Relaxed structures from a DFT study of a vacancy of O next to interstitial H in Cu2O (Pn-3m)

They can include metastable forms, forms that only their symmetry keeps from distorting, and reference structures, such as a clean host or a free molecule. Many lattices were held, and may come from another functional. Learned potentials proposed many of the starting structures, and made any amorphous part.

A supercell with the defect (48 Cu, 1 H and 23 O atoms, charge +1), relaxed in r2SCAN:
72
Lattice="8.494 -4.247 -4.247 -8.494 -4.247 -4.247 4.247 4.247 -8.494" pbc="T T T"
O 5.402 -3.246 -15.843
Cu 4.28 -2.161 -14.845
O 3.183 -5.317 -13.81
O -1.047 -1.054 -13.79
O 3.174 -1.082 -13.82
Cu 4.286 -4.281 -12.774
Cu 6.376 -2.164 -12.761
Cu 0.013 -4.203 -12.698
Cu -2.08 -2.088 -12.681
Cu 2.091 -2.107 -12.717
Cu -4.214 0.01 -12.691
Cu -0.019 -0.023 -12.678
Cu 4.234 -0.011 -12.741
O 5.302 -3.199 -11.692
O 1.055 1.055 -11.653
O 5.295 1.058 -11.666
O 1.002 -3.094 -11.587
Cu 0.009 -6.376 -10.615
Cu -2.087 -4.2 -10.591
Cu 2.093 -4.226 -10.604
Cu -4.185 -2.091 -10.586
Cu 4.261 -2.121 -10.613
Cu 8.493 -2.15 -10.649
Cu 2.077 -0.025 -10.574
Cu 6.386 -0.005 -10.61
Cu 10.618 -0.005 -10.634
Cu -0.031 2.084 -10.589
Cu 4.234 2.133 -10.597
Cu -0.099 -1.98 -10.491
Cu -2.034 -0.165 -10.511
O -1.056 -5.308 -9.555
O 3.18 -5.331 -9.586
H -1.068 -1.063 -9.554
O 3.198 -1.054 -9.547
O 7.487 -1.051 -9.548
O 3.185 3.202 -9.511
Cu -2.029 -2.011 -8.641
Cu -0.099 -0.149 -8.614
Cu -2.127 -6.368 -8.49
Cu 2.149 -6.405 -8.476
Cu 4.24 -4.255 -8.514
Cu -4.224 -4.216 -8.504
Cu -0.027 -4.194 -8.528
Cu 2.073 -2.082 -8.524
Cu 6.39 -2.117 -8.503
Cu 4.261 0.018 -8.48
Cu 2.083 2.102 -8.5
O 1.047 -3.166 -7.454
O -3.104 -3.119 -7.51
O 0.978 0.984 -7.514
O 5.303 -3.182 -7.446
O 5.332 1.08 -7.416
Cu -4.238 -6.365 -6.369
Cu 2.093 -4.271 -6.409
Cu -6.367 -4.24 -6.358
Cu -2.106 -4.233 -6.411
Cu 6.373 -4.236 -6.358
Cu -4.214 -2.115 -6.418
Cu -0.034 -2.093 -6.429
Cu 4.236 -2.116 -6.374
Cu -2.111 -0.025 -6.42
Cu 2.079 -0.01 -6.401
O 3.157 -5.317 -5.321
O -1.081 -1.074 -5.323
O 3.175 -1.036 -5.31
Cu 4.227 -4.255 -4.257
Cu -2.144 -2.155 -4.268
Cu -0.013 -0.012 -4.256
Cu 2.128 2.103 -4.252
Cu 2.119 -2.116 -4.237
O 5.297 -3.193 -3.195
O 1.056 1.048 -3.191

A supercell with the defect (80 Cu, 1 H and 39 O atoms, charge +1), relaxed in r2SCAN:
120
Lattice="-8.494 4.247 8.494 8.494 -8.494 4.247 8.494 4.247 8.494" pbc="T T T"
Cu 2.132 -0.003 2.141
O 3.196 -1.051 3.223
Cu 6.382 -6.364 4.231
Cu 4.226 -4.27 4.244
Cu -0.018 -0.013 4.236
Cu 4.292 0.032 4.244
Cu 2.128 2.11 4.247
Cu 2.122 -2.129 4.268
O 5.412 1.139 5.211
O 5.28 -3.197 5.313
O 1.057 1.042 5.302
O -3.214 1.069 5.305
Cu 6.381 0.037 6.333
Cu 4.305 2.119 6.318
Cu 8.504 -6.368 6.369
Cu 6.357 -4.252 6.374
Cu 4.233 -2.125 6.384
Cu 8.481 -2.11 6.379
Cu -2.146 -0.001 6.36
Cu 2.121 -0.01 6.378
Cu -4.265 2.144 6.374
Cu 0.013 2.117 6.38
O 7.433 -5.31 7.433
O -1.069 -1.054 7.426
O 7.402 -1.043 7.429
O 3.217 3.149 7.399
O -5.334 3.226 7.42
O 7.439 3.193 7.421
O 3.165 -1.078 7.459
O -1.034 3.188 7.457
Cu 6.36 -6.37 8.493
Cu 4.241 -4.244 8.512
Cu 8.505 -4.248 8.493
Cu 2.077 -2.162 8.486
Cu 6.358 -2.117 8.507
Cu 10.628 -2.118 8.477
Cu 0.008 -0.002 8.494
Cu 4.242 -0.01 8.505
Cu 8.482 0.005 8.495
Cu -2.12 2.119 8.499
Cu 2.142 2.108 8.477
Cu 6.374 2.118 8.48
Cu 4.249 4.234 8.475
O 0.969 -3.268 9.464
O 5.311 -3.189 9.584
O 9.58 -3.188 9.552
O -3.197 1.061 9.56
O 1.075 1.062 9.555
O 5.315 1.06 9.555
O 9.559 1.064 9.554
Cu 6.385 -4.257 10.635
Cu 10.634 -4.266 10.611
Cu 2.079 -4.241 10.576
Cu -0.006 -2.155 10.57
Cu 4.252 -2.111 10.64
Cu 8.51 -2.136 10.624
Cu 12.733 -2.146 10.62
Cu -2.121 -0.001 10.618
Cu 2.143 0.015 10.632
Cu 6.372 -0.001 10.628
Cu 10.616 -0.013 10.615
Cu -4.257 2.12 10.637
Cu 0.007 2.126 10.614
Cu 4.243 2.135 10.601
Cu 8.481 2.122 10.613
Cu 6.351 4.238 10.608
Cu -2.108 4.27 10.644
Cu 2.077 4.29 10.621
O 3.164 3.204 11.645
O -1.032 -1.069 11.657
O 7.439 -1.073 11.688
O 11.651 -1.1 11.689
O 3.217 -1.025 11.711
O -1.07 3.175 11.685
O 7.398 3.164 11.682
Cu 0.016 -4.237 12.733
Cu 4.24 -4.225 12.741
Cu 2.14 -2.105 12.745
Cu 0.015 0.004 12.734
Cu 2.123 2.137 12.731
Cu 4.231 4.249 12.724
Cu -0.024 4.269 12.719
Cu 8.485 -4.215 12.788
Cu 6.408 -2.101 12.807
Cu 10.569 -2.126 12.779
Cu 4.302 0.005 12.795
Cu 8.464 -0.031 12.798
Cu -2.148 2.121 12.752
Cu 6.378 2.084 12.78
O 1.084 -3.182 13.804
O 5.32 -3.182 13.82
O 13.801 -3.182 13.778
O 1.06 1.082 13.807
O 9.538 1.052 13.82
O 1.045 5.317 13.784
O 9.46 -3.099 13.892
O 5.41 0.983 13.903
Cu 12.733 -2.125 14.849
Cu 2.124 4.254 14.843
Cu -0.029 6.403 14.802
Cu 4.306 -2.095 14.901
Cu 2.131 0.016 14.863
Cu 10.556 -0.031 14.9
Cu 4.291 2.091 14.87
Cu 8.469 2.097 14.887
Cu 8.38 -1.951 14.958
Cu 6.463 -0.179 14.977
O 3.19 -1.061 15.927
H 7.436 -1.062 15.927
O 11.676 -1.06 15.927
O 3.198 3.179 15.89
Cu 6.459 -1.944 16.873
Cu 8.383 -0.17 16.892
Cu 10.56 -2.094 16.954
Cu 4.307 -0.029 16.955
Cu 6.39 2.099 16.965
Cu 4.239 4.25 16.974
Cu 2.124 6.388 16.988
O 5.321 1.059 18.036
Cu 6.408 -0.023 19.049

A supercell with the defect (48 Cu, 1 H and 23 O atoms, charge +1), relaxed in HSE06:
72
Lattice="8.494 -4.247 -4.247 -8.494 -4.247 -4.247 4.247 4.247 -8.494" pbc="T T T"
O 5.386 -3.254 -15.852
Cu 4.269 -2.162 -14.857
O 3.186 -5.314 -13.808
O -1.048 -1.058 -13.791
Cu 4.279 -4.275 -12.769
Cu 6.382 -2.16 -12.766
Cu 4.227 -0.017 -12.755
Cu 0.009 -4.213 -12.707
Cu -2.088 -2.097 -12.698
Cu 2.093 -2.114 -12.723
Cu -4.221 -0.005 -12.705
Cu -0.016 -0.024 -12.688
O 5.315 -3.205 -11.7
O 5.293 1.049 -11.684
O 1.004 -3.105 -11.598
O 1.044 1.043 -11.641
Cu 0.009 -6.372 -10.612
Cu -2.088 -4.205 -10.59
Cu 2.094 -4.23 -10.607
Cu -4.208 -2.102 -10.595
Cu 4.264 -2.128 -10.623
Cu 8.49 -2.146 -10.641
Cu 2.091 -0.025 -10.577
Cu 6.381 -0.003 -10.616
Cu 10.617 -0.002 -10.629
Cu -0.034 2.087 -10.586
Cu 4.236 2.122 -10.611
Cu -0.099 -2.006 -10.5
Cu -2.018 -0.126 -10.511
O 3.168 -5.336 -9.579
H -1.059 -1.059 -9.554
O 3.206 -1.056 -9.552
O -1.048 -5.297 -9.55
O 7.47 -1.053 -9.548
O 3.183 3.19 -9.527
Cu -2.017 -2.015 -8.619
Cu -0.106 -0.112 -8.604
Cu -2.12 -6.364 -8.492
Cu 2.135 -6.408 -8.476
Cu 4.228 -4.26 -8.51
Cu -4.22 -4.21 -8.5
Cu -0.017 -4.191 -8.518
Cu 2.094 -2.082 -8.518
Cu 6.382 -2.121 -8.497
Cu 4.27 0.014 -8.481
Cu 2.092 2.103 -8.496
O -3.107 -3.11 -7.502
O 1.044 -3.144 -7.451
O 0.988 0.994 -7.501
O 5.294 -3.189 -7.445
O 5.337 1.084 -7.411
Cu -4.238 -6.367 -6.373
Cu -6.367 -4.245 -6.363
Cu -2.113 -4.229 -6.408
Cu 2.094 -4.247 -6.399
Cu 6.367 -4.244 -6.364
Cu -4.224 -2.116 -6.409
Cu -0.035 -2.089 -6.408
Cu 4.236 -2.116 -6.371
Cu -2.113 -0.023 -6.407
Cu 2.093 -0.001 -6.391
O -1.081 -5.333 -5.335
O 3.158 -5.309 -5.322
O -1.089 -1.073 -5.309
O 3.184 -1.033 -5.304
Cu 4.232 -4.248 -4.257
Cu -2.152 -2.15 -4.246
Cu 2.119 -2.117 -4.244
Cu -0.015 -0.009 -4.247
Cu 2.122 2.112 -4.248
O 5.304 -3.188 -3.197
O 1.056 1.051 -3.186

A supercell with the defect (48 Cu, 1 H and 23 O atoms, charge +1), relaxed in PBEsol:
72
Lattice="8.494 -4.247 -4.247 -8.494 -4.247 -4.247 4.247 4.247 -8.494" pbc="T T T"
O 5.39 -3.252 -15.858
Cu 2.142 -4.247 -14.882
Cu 4.278 -2.169 -14.85
O 3.197 -5.314 -13.811
O -1.054 -1.06 -13.791
O 3.169 -1.094 -13.826
Cu 4.307 -4.283 -12.779
Cu 6.387 -2.162 -12.759
Cu 4.227 -0.02 -12.753
Cu 0 -4.208 -12.703
Cu -2.087 -2.094 -12.683
Cu 2.085 -2.113 -12.722
Cu -4.222 0.004 -12.709
Cu -0.032 -0.031 -12.67
O 5.311 -3.198 -11.691
O 5.288 1.049 -11.68
O 1.044 1.054 -11.654
O 0.996 -3.103 -11.598
Cu 0.015 -6.364 -10.611
Cu -2.085 -4.191 -10.587
Cu 2.086 -4.228 -10.609
Cu -4.173 -2.093 -10.588
Cu 4.26 -2.126 -10.618
Cu 8.493 -2.146 -10.641
Cu 2.059 -0.03 -10.572
Cu 6.378 -0.007 -10.616
Cu -0.035 2.079 -10.58
Cu -0.093 -1.993 -10.479
Cu -2.036 -0.169 -10.526
O -1.05 -5.297 -9.552
O 3.169 -5.332 -9.588
O 3.188 -1.062 -9.556
O 7.472 -1.054 -9.548
H -1.061 -1.049 -9.548
O 3.18 3.196 -9.53
Cu -2.026 -2.027 -8.655
Cu -0.072 -0.137 -8.616
Cu -2.121 -6.356 -8.487
Cu 2.139 -6.406 -8.48
Cu 4.226 -4.259 -8.515
Cu -4.219 -4.212 -8.492
Cu -0.03 -4.172 -8.524
Cu -6.352 -2.137 -8.496
Cu 2.059 -2.076 -8.523
Cu 6.377 -2.121 -8.502
Cu 4.253 0.004 -8.488
Cu 2.087 2.107 -8.5
O -3.102 -3.114 -7.499
O 0.994 0.997 -7.497
O 1.046 -3.158 -7.437
O 5.288 -3.185 -7.447
O 5.324 1.066 -7.425
Cu -4.235 -6.365 -6.365
Cu 2.092 -4.273 -6.404
Cu -6.369 -4.239 -6.357
Cu -2.108 -4.233 -6.405
Cu 6.366 -4.236 -6.366
Cu -4.216 -2.108 -6.416
Cu -0.036 -2.082 -6.416
Cu 4.231 -2.117 -6.367
Cu -2.106 -0.019 -6.41
Cu 2.089 -0.004 -6.386
O 3.166 -5.308 -5.313
O -1.081 -1.065 -5.306
O 3.183 -1.034 -5.297
Cu -2.153 -2.156 -4.268
Cu 4.237 -4.246 -4.249
Cu 2.12 -2.117 -4.236
Cu -0.009 0 -4.246
O 5.309 -3.185 -3.189
O 1.064 1.061 -3.187
Cu -0.017 -2.119 -2.12

A supercell with the defect (48 Cu, 1 H and 23 O atoms, charge +1), relaxed in RPBE:
72
Lattice="8.494 -4.247 -4.247 -8.494 -4.247 -4.247 4.247 4.247 -8.494" pbc="T T T"
Cu 4.281 -4.231 -16.955
O 5.412 -3.268 -15.839
Cu 4.281 -2.173 -14.859
O 3.172 -5.33 -13.828
O -1.044 -1.067 -13.774
O 3.161 -1.103 -13.839
O 7.423 -1.082 -13.78
Cu 4.268 -4.291 -12.787
Cu 4.215 -0.03 -12.755
Cu 0.017 -4.207 -12.7
Cu 6.383 -2.186 -12.747
Cu -2.091 -2.108 -12.684
Cu 2.084 -2.121 -12.722
Cu -0.013 -0.019 -12.676
O 5.272 -3.205 -11.698
O 5.276 1.031 -11.667
O 0.986 -3.086 -11.58
Cu 8.515 -2.157 -10.653
Cu 0.02 -6.364 -10.603
Cu -2.088 -4.191 -10.598
Cu 2.086 -4.228 -10.614
Cu -4.201 -2.112 -10.607
Cu 4.235 -2.127 -10.62
Cu 2.06 -0.015 -10.589
Cu 6.383 -0.018 -10.608
Cu 10.622 0.003 -10.644
Cu -0.021 2.085 -10.579
Cu -0.107 -1.981 -10.472
Cu -2.014 -0.165 -10.503
O -1.038 -5.277 -9.556
O 3.163 -5.343 -9.595
O 3.16 -1.067 -9.562
O 7.501 -1.06 -9.554
H -1.057 -1.048 -9.545
Cu -2.006 -2.007 -8.655
Cu -0.125 -0.116 -8.61
Cu 2.138 -6.408 -8.472
Cu -2.111 -6.341 -8.498
Cu 4.216 -4.259 -8.522
Cu -4.212 -4.21 -8.479
Cu -0.01 -4.174 -8.51
Cu 2.062 -2.092 -8.507
Cu 6.383 -2.114 -8.51
Cu 4.232 -0.005 -8.498
Cu 2.096 2.112 -8.503
O 5.275 -3.17 -7.46
O -3.081 -3.095 -7.514
O 1.003 0.976 -7.52
O 1.063 -3.173 -7.406
O 5.309 1.051 -7.439
Cu -4.23 -6.359 -6.366
Cu 2.102 -4.3 -6.381
Cu -2.111 -4.226 -6.408
Cu 6.361 -4.219 -6.378
Cu -4.214 -2.118 -6.42
Cu -0.022 -2.081 -6.406
Cu 4.224 -2.112 -6.361
Cu -2.111 -0.006 -6.431
Cu 2.097 -0.006 -6.382
Cu -6.359 -4.25 -6.342
O -1.072 -1.036 -5.324
O 3.178 -1.036 -5.273
Cu -2.142 -2.132 -4.293
Cu 4.243 -4.243 -4.244
Cu 2.114 -2.13 -4.218
Cu -0.003 0.007 -4.242
Cu 2.129 2.102 -4.247
O -3.186 -3.164 -3.179
O 5.315 -3.166 -3.201
O 1.07 1.051 -3.167
Cu -0.023 -2.116 -2.115
O -1.068 -1.028 -1.038
